Relaxed structures from a DFT study of a free-standing (110) film of 6 cation layers cut from tetragonal (P42/nmc) ZrO2; indexed on a 3.6 × 3.6 × 5.2 Å cell, with 1 × (O replaced by NH) on each face per 26 Å² cell

They can include metastable forms, forms that only their symmetry keeps from distorting, and reference structures, such as a clean host or a free molecule. Many lattices were held, and may come from another functional. Learned potentials proposed many of the starting structures, and made any amorphous part.

A film (2 H, 2 N, 22 O and 12 Zr atoms), relaxed in r2SCAN+rVV10:
38
Lattice="5.0837 0 0 0 5.2038 0 0 0 31.1" pbc="T T F"
H 1.295 1.281 7.013
N 1.299 1.253 8.035
O 3.819 3.812 8.169
Zr 2.577 5.103 9.098
Zr 5.071 2.544 9.167
O 3.84 1.15 10.104
O 1.259 3.901 10.102
O 1.26 1.304 10.622
O 3.844 3.754 10.746
Zr 2.533 2.481 11.668
Zr 0.039 5.131 11.724
O 3.935 1.492 12.801
O 1.318 3.661 12.826
O 1.337 1.027 13.104
O 3.973 4.169 13.214
Zr 0.045 2.563 14.225
Zr 2.586 5.158 14.319
O 3.855 1.013 15.54
O 1.312 1.555 15.551
O 3.856 3.514 15.559
O 1.31 4.096 15.551
Zr 0.029 5.162 16.777
Zr 2.557 2.583 16.88
O 3.707 4.203 17.887
O 1.262 1.044 18.001
O 3.748 1.52 18.301
O 1.28 3.679 18.269
Zr 0.068 2.503 19.433
Zr 2.564 5.157 19.377
O 3.839 3.772 20.354
O 1.34 1.33 20.481
O 3.842 1.169 20.996
O 1.342 3.925 20.997
Zr 2.613 2.567 21.933
Zr 0.024 5.124 22.003
O 3.866 3.833 22.932
N 1.301 1.276 23.065
H 1.304 1.304 24.087

A film (2 H, 2 N, 22 O and 12 Zr atoms), relaxed in r2SCAN+rVV10:
38
Lattice="5.0837 0 0 0 5.2038 0 0 0 31.4" pbc="T T F"
H 1.322 3.713 7.009
N 1.308 3.766 8.03
O 3.803 1.245 8.241
Zr 2.535 5.12 9.095
Zr 5.079 2.499 9.177
O 3.926 3.975 9.951
O 1.272 1.156 10.128
O 1.291 3.753 10.683
O 3.873 1.388 10.923
Zr 5.067 5.029 11.635
Zr 2.421 2.45 11.86
O 3.493 4.123 12.555
O 1.067 1.155 12.838
O 1.062 3.76 13.277
O 3.487 1.553 13.595
Zr 2.407 5.042 14.249
Zr 5.069 2.446 14.518
O 4.005 4.177 15.168
O 1.336 1.155 15.501
O 1.336 3.757 15.899
O 4.005 1.575 16.233
Zr 5.068 5.048 16.883
Zr 2.407 2.44 17.151
O 3.487 4.155 17.805
O 1.061 1.158 18.123
O 1.066 3.758 18.562
O 3.492 1.521 18.846
Zr 2.42 5.053 19.54
Zr 5.065 2.428 19.765
O 3.871 3.99 20.477
O 1.289 1.153 20.717
O 1.271 3.76 21.272
O 3.924 1.375 21.449
Zr 5.078 5.103 22.224
Zr 2.534 2.521 22.305
O 3.802 3.849 23.16
N 1.308 1.166 23.37
H 1.322 1.112 24.391
